Relaxed structures: La2RuN3

In La2RuN3, one N atom in 15 (next to 2 Ru) was replaced by C, O or S. All runs used one cell of 30 atoms, in which the atoms and the lattice relaxed.

La2RuN3 (Immm), relaxed in HSE06:
{"group": "Immm", "cell": {"a": 3.688, "b": 3.736, "c": 13.283}, "sites": [["La", "4i", 0, 0, 0.3485], ["N", "2d", 0, 0.5, 0], ["N", "4i", 0, 0, 0.1639], ["Ru", "2a", 0, 0, 0]]}

C substituting for N (next to 2 Ru) in La2RuN3 (Immm), 1 in 15, relaxed in r2SCAN:
{"group": "C2/m", "cell": {"a": 11.655, "b": 13.229, "c": 8.276, "beta": 133.24}, "sites": [["C", "2d", 0, 0.5, 0.5], ["La", "4g", 0, 0.1479, 0], ["La", "8j", 0.1027, 0.3484, 0.3993], ["La", "8j", 0.1959, 0.149, 0.7967], ["N", "4g", 0, 0.3389, 0], ["N", "4i", 0.0918, 0, 0.8872], ["N", "4i", 0.2019, 0.5, 0.3017], ["N", "8j", 0.1012, 0.1651, 0.4022], ["N", "8j", 0.2024, 0.341, 0.8049], ["Ru", "2b", 0, 0.5, 0], ["Ru", "4i", 0.1042, 0, 0.4054], ["Ru", "4i", 0.1915, 0.5, 0.7911]]}

C substituting for N (next to 2 Ru) in La2RuN3 (Immm), 1 in 15, relaxed in PBEsol:
{"group": "C2/m", "cell": {"a": 11.468, "b": 13.058, "c": 8.159, "beta": 132.59}, "sites": [["C", "2a", 0, 0, 0], ["La", "4h", 0, 0.3524, 0.5], ["La", "8j", 0.1014, 0.1511, 0.8987], ["La", "8j", 0.1976, 0.3514, 0.2989], ["N", "4h", 0, 0.1611, 0.5], ["N", "4i", 0.0938, 0.5, 0.3915], ["N", "4i", 0.2001, 0, 0.8001], ["N", "8j", 0.1012, 0.3376, 0.9019], ["N", "8j", 0.2016, 0.1602, 0.3033], ["Ru", "2c", 0, 0, 0.5], ["Ru", "4i", 0.1039, 0.5, 0.904], ["Ru", "4i", 0.1942, 0, 0.2926]]}

C substituting for N (next to 2 Ru) in La2RuN3 (Immm), 1 in 15, relaxed in HSE06:
{"group": "C2/m", "cell": {"a": 11.712, "b": 13.13, "c": 8.314, "beta": 133.58}, "sites": [["C", "2a", 0, 0, 0], ["La", "4h", 0, 0.3535, 0.5], ["La", "8j", 0.1013, 0.1521, 0.8905], ["La", "8j", 0.1943, 0.3524, 0.2932], ["N", "4h", 0, 0.1691, 0.5], ["N", "4i", 0.0882, 0.5, 0.378], ["N", "4i", 0.2027, 0, 0.8006], ["N", "8j", 0.1017, 0.3329, 0.9047], ["N", "8j", 0.2022, 0.1511, 0.3079], ["Ru", "2c", 0, 0, 0.5], ["Ru", "4i", 0.1067, 0.5, 0.9125], ["Ru", "4i", 0.1883, 0, 0.2864]]}

O substituting for N (next to 2 Ru) in La2RuN3 (Immm), 1 in 15, relaxed in r2SCAN:
{"group": "C2/m", "cell": {"a": 11.676, "b": 13.129, "c": 8.297, "beta": 133.29}, "sites": [["La", "4g", 0, 0.1521, 0], ["La", "8j", 0.1006, 0.3534, 0.4007], ["La", "8j", 0.1976, 0.1509, 0.7924], ["N", "4g", 0, 0.3368, 0], ["N", "4i", 0.0949, 0, 0.8902], ["N", "4i", 0.2003, 0.5, 0.2974], ["N", "8j", 0.1006, 0.1665, 0.402], ["N", "8j", 0.1984, 0.3433, 0.7985], ["O", "2d", 0, 0.5, 0.5], ["Ru", "2b", 0, 0.5, 0], ["Ru", "4i", 0.0981, 0, 0.4007], ["Ru", "4i", 0.2158, 0.5, 0.8257]]}

O substituting for N (next to 2 Ru) in La2RuN3 (Immm), 1 in 15, relaxed in PBEsol:
{"group": "C2/m", "cell": {"a": 11.501, "b": 12.953, "c": 8.185, "beta": 132.63}, "sites": [["La", "4h", 0, 0.3488, 0.5], ["La", "8j", 0.1008, 0.1462, 0.9011], ["La", "8j", 0.1976, 0.35, 0.2931], ["N", "4h", 0, 0.1614, 0.5], ["N", "4i", 0.0952, 0.5, 0.3913], ["N", "4i", 0.2015, 0, 0.7992], ["N", "8j", 0.1011, 0.3349, 0.9013], ["N", "8j", 0.1978, 0.1569, 0.2978], ["O", "2a", 0, 0, 0], ["Ru", "2c", 0, 0, 0.5], ["Ru", "4i", 0.0989, 0.5, 0.9], ["Ru", "4i", 0.214, 0, 0.3229]]}

O substituting for N (next to 2 Ru) in La2RuN3 (Immm), 1 in 15, relaxed in HSE06:
{"group": "C2/m", "cell": {"a": 11.793, "b": 13.141, "c": 8.351, "beta": 134.59}, "sites": [["La", "4h", 0, 0.3476, 0.5], ["La", "8j", 0.0963, 0.149, 0.8966], ["La", "8j", 0.2, 0.3465, 0.2951], ["N", "4h", 0, 0.1675, 0.5], ["N", "4i", 0.099, 0.5, 0.3938], ["N", "4i", 0.1981, 0, 0.7954], ["N", "8j", 0.0918, 0.3355, 0.8911], ["N", "8j", 0.1957, 0.1597, 0.2933], ["O", "2a", 0, 0, 0], ["Ru", "2c", 0, 0, 0.5], ["Ru", "4i", 0.1067, 0.5, 0.9151], ["Ru", "4i", 0.2182, 0, 0.3287]]}

S substituting for N (next to 2 Ru) in La2RuN3 (Immm), 1 in 15, relaxed in r2SCAN:
{"group": "C2/m", "cell": {"a": 11.819, "b": 13.211, "c": 8.432, "beta": 133.06}, "sites": [["La", "4h", 0, 0.3493, 0.5], ["La", "8j", 0.1028, 0.1523, 0.8908], ["La", "8j", 0.1966, 0.3472, 0.2933], ["N", "4h", 0, 0.1652, 0.5], ["N", "4i", 0.0821, 0.5, 0.3686], ["N", "4i", 0.1963, 0, 0.7901], ["N", "8j", 0.1047, 0.334, 0.908], ["N", "8j", 0.21, 0.1566, 0.319], ["Ru", "2c", 0, 0, 0.5], ["Ru", "4i", 0.1054, 0.5, 0.9136], ["Ru", "4i", 0.232, 0, 0.3521], ["S", "2a", 0, 0, 0]]}

S substituting for N (next to 2 Ru) in La2RuN3 (Immm), 1 in 15, relaxed in PBEsol:
{"group": "C2/m", "cell": {"a": 11.62, "b": 13.048, "c": 8.297, "beta": 132.36}, "sites": [["La", "4h", 0, 0.3502, 0.5], ["La", "8j", 0.1027, 0.1522, 0.8914], ["La", "8j", 0.1964, 0.3483, 0.2935], ["N", "4h", 0, 0.1631, 0.5], ["N", "4i", 0.0834, 0.5, 0.371], ["N", "4i", 0.1974, 0, 0.7928], ["N", "8j", 0.1042, 0.3358, 0.9059], ["N", "8j", 0.2078, 0.1569, 0.3153], ["Ru", "2c", 0, 0, 0.5], ["Ru", "4i", 0.1059, 0.5, 0.9121], ["Ru", "4i", 0.2289, 0, 0.3476], ["S", "2a", 0, 0, 0]]}

S substituting for N (next to 2 Ru) in La2RuN3 (Immm), 1 in 15, relaxed in HSE06:
{"group": "C2/m", "cell": {"a": 11.892, "b": 13.19, "c": 8.473, "beta": 134.0}, "sites": [["La", "4h", 0, 0.349, 0.5], ["La", "8j", 0.0991, 0.154, 0.8887], ["La", "8j", 0.1998, 0.3444, 0.2974], ["N", "4h", 0, 0.1684, 0.5], ["N", "4i", 0.0827, 0.5, 0.3667], ["N", "4i", 0.1938, 0, 0.7882], ["N", "8j", 0.0982, 0.3361, 0.8986], ["N", "8j", 0.2081, 0.1593, 0.3159], ["Ru", "2c", 0, 0, 0.5], ["Ru", "4i", 0.1159, 0.5, 0.9292], ["Ru", "4i", 0.238, 0, 0.3623], ["S", "2a", 0, 0, 0]]}
